Relaxed structures: P42/mnm ZnF2(100) on I41/amd TiO2(101)

4 cells of ZnF2(100) on 3 of TiO2(101), with [01-1] along [1-1-1]; the film is strained by +2.5% and −3.3% in the plane and +0.8% along its normal. The learned potential PET-MAD placed the film on the substrate, for up to three pairs of terminations. DFT then relaxed up to 6 Å on each side of the interface, with the rest of the substrate held and the rest of the film rigid, and the same atoms of each slab alone.

The interface (64 F, 72 O, 36 Ti and 32 Zn atoms), relaxed in r2SCAN+rVV10:
204
Lattice="1.8927 5.1208 0 -9.4633 5.1208 0 0 0 53.76" pbc="T T F"
O -0.004 0.949 7.091
O -5.682 6.07 7.091
O -1.897 6.07 7.091
O -1.895 3.062 7.724
O -7.573 8.183 7.724
O -3.788 8.183 7.724
Ti -3.789 2.561 7.946
Ti -0.004 2.561 7.946
Ti -5.682 7.681 7.946
O -7.574 4.516 8.495
O -3.788 4.516 8.495
O -0.003 4.516 8.495
Ti -5.687 4.893 8.513
Ti -1.901 4.893 8.513
Ti -7.579 10.013 8.513
O -0.002 1.625 9.454
O -5.68 6.746 9.454
O -1.895 6.746 9.454
O -5.679 4.502 10.552
O -1.894 4.502 10.552
O -7.572 9.622 10.552
Ti 0.004 1.137 11.349
Ti -5.674 6.258 11.349
Ti -1.888 6.258 11.349
O -1.893 1.54 11.475
O -7.571 6.661 11.475
O -3.785 6.661 11.475
O -3.785 3.019 12.031
O 0 3.019 12.031
O -5.678 8.139 12.031
Ti -5.678 3.386 12.177
Ti -1.893 3.386 12.177
Ti -7.571 8.506 12.177
O 0 0.108 12.91
O -5.678 5.229 12.91
O -1.893 5.229 12.91
O -1.893 3.053 14.081
O -7.571 8.174 14.081
O -3.785 8.174 14.081
Ti -5.678 4.897 14.815
Ti -1.893 4.897 14.815
Ti -7.571 10.018 14.815
O -7.571 5.264 14.961
O -3.785 5.264 14.961
O 0 5.264 14.961
O 0 1.62 15.548
O -5.678 6.74 15.548
O -1.893 6.74 15.548
Ti -1.893 1.986 15.694
Ti -7.571 7.107 15.694
Ti -3.785 7.107 15.694
O -5.678 3.83 16.427
O -1.893 3.83 16.427
O -7.571 8.951 16.427
O -1.893 1.654 17.599
O -7.571 6.775 17.599
O -3.785 6.775 17.599
Ti -5.678 3.498 18.332
Ti -1.893 3.498 18.332
Ti -7.571 8.618 18.332
O -3.785 3.865 18.478
O 0 3.865 18.478
O -5.678 8.985 18.478
O 0 0.221 19.065
O -5.678 5.341 19.065
O -1.893 5.341 19.065
Ti -7.571 5.708 19.211
Ti -3.785 5.708 19.211
Ti 0 5.708 19.211
O -1.893 2.431 19.945
O -7.571 7.552 19.945
O -3.785 7.552 19.945
O -7.571 5.376 21.116
O -3.785 5.376 21.116
O 0 5.376 21.116
Ti -1.893 2.099 21.849
Ti -7.571 7.219 21.849
Ti -3.785 7.219 21.849
O -3.784 2.461 21.976
O -0.005 2.466 21.989
O -5.677 7.587 21.981
O -1.889 3.942 22.544
O -5.672 3.932 22.587
O -7.581 9.06 22.585
Ti -7.578 4.324 22.701
Ti -3.778 4.314 22.682
Ti -0.002 4.343 22.711
O -7.591 6.138 23.435
O -3.764 6.126 23.445
O -0.002 6.124 23.489
O -3.699 3.927 24.59
O -0.074 3.93 24.649
O -5.698 9.083 24.59
Ti -7.531 5.813 25.387
Ti -3.844 5.846 25.377
O -5.681 6.177 25.392
O -0.01 1.046 25.502
Ti 0.005 5.764 25.491
O -1.88 6.169 25.54
O -3.806 7.663 26.044
Ti -3.771 2.934 26.112
O -7.556 7.669 26.056
Ti 0.029 2.904 26.162
Ti -5.666 8.178 26.213
O -1.889 2.472 26.314
O -7.51 4.728 26.945
O -3.937 4.7 26.909
O 0.107 4.604 27.035
F -4.088 2.44 28.031
F -5.811 7.271 27.964
F 0.374 2.224 28.168
Zn -4.041 4.712 28.787
F -1.943 4.854 28.753
Zn 0.073 4.112 28.968
Zn -7.262 6.771 29.059
Zn -1.495 6.651 29.535
F -5.33 5.678 29.874
F 0.263 5.932 29.91
F -7.579 8.611 29.868
F -3.677 3.381 30.253
F -8.274 5.95 30.486
F -0.809 3.357 30.639
F -4.764 8.36 30.552
F -2.736 5.975 30.864
Zn -6.303 9.208 31.388
Zn -0.542 1.54 31.459
Zn -4.541 6.68 31.514
Zn -2.544 4.083 31.665
F 1.459 4.851 32.339
F -6.267 7.371 32.347
F -2.338 2.193 32.37
F -4.26 4.89 32.483
F 0.473 2.293 32.969
F -7.121 4.829 32.951
F -1.393 4.819 33.028
F -3.321 7.412 32.997
Zn -5.386 4.095 33.868
Zn 0.292 4.095 33.868
Zn -7.279 6.655 33.868
Zn -1.6 6.655 33.868
F -3.699 3.338 34.789
F -5.591 5.898 34.789
F 0.087 5.898 34.789
F -7.484 8.458 34.789
F -0.862 3.335 35.305
F -8.432 5.896 35.305
F -2.754 5.896 35.305
F -4.647 8.456 35.305
Zn -0.654 1.534 36.229
Zn -2.547 4.094 36.229
Zn -4.439 6.654 36.229
Zn -6.332 9.215 36.229
F -2.339 2.29 37.15
F -4.232 4.851 37.15
F 1.446 4.851 37.15
F -6.124 7.411 37.15
F 0.501 2.293 37.664
F -7.069 4.854 37.664
F -1.391 4.854 37.664
F -3.284 7.414 37.664
Zn -5.386 4.095 38.589
Zn 0.292 4.095 38.589
Zn -7.279 6.655 38.589
Zn -1.6 6.655 38.589
F -3.699 3.338 39.51
F -5.591 5.898 39.51
F 0.087 5.898 39.51
F -7.484 8.458 39.51
F -0.862 3.335 40.026
F -8.432 5.896 40.026
F -2.754 5.896 40.026
F -4.647 8.456 40.026
Zn -0.654 1.534 40.949
Zn -2.547 4.094 40.949
Zn -4.439 6.654 40.949
Zn -6.332 9.215 40.949
F -2.362 2.278 41.84
F -4.255 4.838 41.84
F 1.423 4.838 41.84
F -6.147 7.399 41.84
F 0.476 2.275 42.423
F -7.094 4.835 42.423
F -1.416 4.835 42.423
F -3.309 7.396 42.423
Zn -5.382 4.097 43.309
Zn 0.296 4.097 43.309
Zn -7.274 6.657 43.309
Zn -1.596 6.657 43.309
F -3.64 3.381 44.165
F -5.532 5.942 44.165
F 0.146 5.942 44.165
F -7.425 8.502 44.165
F -0.746 3.402 44.848
F -8.316 5.962 44.848
F -2.638 5.962 44.848
F -4.531 8.523 44.848
Zn -0.705 1.53 45.703
Zn -2.597 4.09 45.703
Zn -4.49 6.651 45.703
Zn -6.383 9.211 45.703
F -2.144 2.471 46.644
F -4.037 5.031 46.644
F 1.641 5.031 46.644
F -5.929 7.592 46.644

The strained slab of P42/mnm ZnF2(100) alone (64 F and 32 Zn atoms), relaxed in r2SCAN+rVV10:
96
Lattice="1.8927 5.1208 0 -9.4633 5.1208 0 0 0 32" pbc="T T F"
F 0.681 2.487 6.778
F -6.889 5.048 6.778
F -1.212 5.048 6.778
F -3.104 7.608 6.778
Zn -5.458 4.101 7.722
Zn 0.22 4.101 7.721
Zn -7.351 6.661 7.721
Zn -1.673 6.661 7.721
F -3.58 3.415 8.562
F -5.473 5.976 8.562
F 0.206 5.975 8.562
F -7.365 8.536 8.561
F -0.805 3.395 9.257
F -8.377 5.955 9.255
F -2.699 5.955 9.257
F -4.592 8.515 9.257
Zn -0.663 1.545 10.109
Zn -2.555 4.105 10.109
Zn -4.448 6.666 10.109
Zn -6.341 9.226 10.109
F -2.378 2.28 10.99
F -4.271 4.84 10.989
F 1.406 4.841 10.989
F -6.165 7.401 10.988
F 0.462 2.284 11.576
F -7.108 4.845 11.576
F -1.43 4.845 11.576
F -3.323 7.405 11.577
Zn -5.397 4.102 12.461
Zn 0.281 4.102 12.461
Zn -7.29 6.662 12.461
Zn -1.611 6.662 12.461
F -3.71 3.345 13.382
F -5.602 5.905 13.382
F 0.076 5.905 13.382
F -7.495 8.466 13.382
F -0.873 3.343 13.898
F -8.443 5.903 13.898
F -2.765 5.903 13.898
F -4.658 8.463 13.898
Zn -0.665 1.541 14.822
Zn -2.558 4.101 14.822
Zn -4.45 6.662 14.822
Zn -6.343 9.222 14.822
F -2.35 2.297 15.743
F -4.243 4.858 15.743
F 1.435 4.858 15.743
F -6.135 7.418 15.743
F 0.49 2.3 16.257
F -7.08 4.861 16.257
F -1.402 4.861 16.257
F -3.295 7.421 16.257
Zn -5.397 4.102 17.182
Zn 0.281 4.102 17.182
Zn -7.29 6.662 17.182
Zn -1.611 6.662 17.182
F -3.71 3.345 18.103
F -5.602 5.905 18.103
F 0.076 5.905 18.103
F -7.495 8.466 18.103
F -0.873 3.343 18.619
F -8.443 5.903 18.619
F -2.765 5.903 18.619
F -4.658 8.463 18.619
Zn -0.665 1.541 19.542
Zn -2.558 4.101 19.542
Zn -4.45 6.662 19.542
Zn -6.343 9.222 19.542
F -2.373 2.285 20.433
F -4.266 4.846 20.433
F 1.412 4.846 20.433
F -6.158 7.406 20.433
F 0.466 2.282 21.016
F -7.105 4.842 21.016
F -1.427 4.842 21.016
F -3.32 7.403 21.016
Zn -5.393 4.104 21.902
Zn 0.285 4.104 21.902
Zn -7.285 6.664 21.902
Zn -1.607 6.664 21.902
F -3.651 3.389 22.758
F -5.543 5.949 22.758
F 0.135 5.949 22.758
F -7.436 8.509 22.758
F -0.756 3.409 23.441
F -8.327 5.97 23.441
F -2.649 5.97 23.441
F -4.542 8.53 23.441
Zn -0.716 1.537 24.296
Zn -2.608 4.098 24.296
Zn -4.501 6.658 24.296
Zn -6.394 9.219 24.296
F -2.155 2.478 25.237
F -4.048 5.039 25.237
F 1.63 5.039 25.237
F -5.94 7.599 25.237
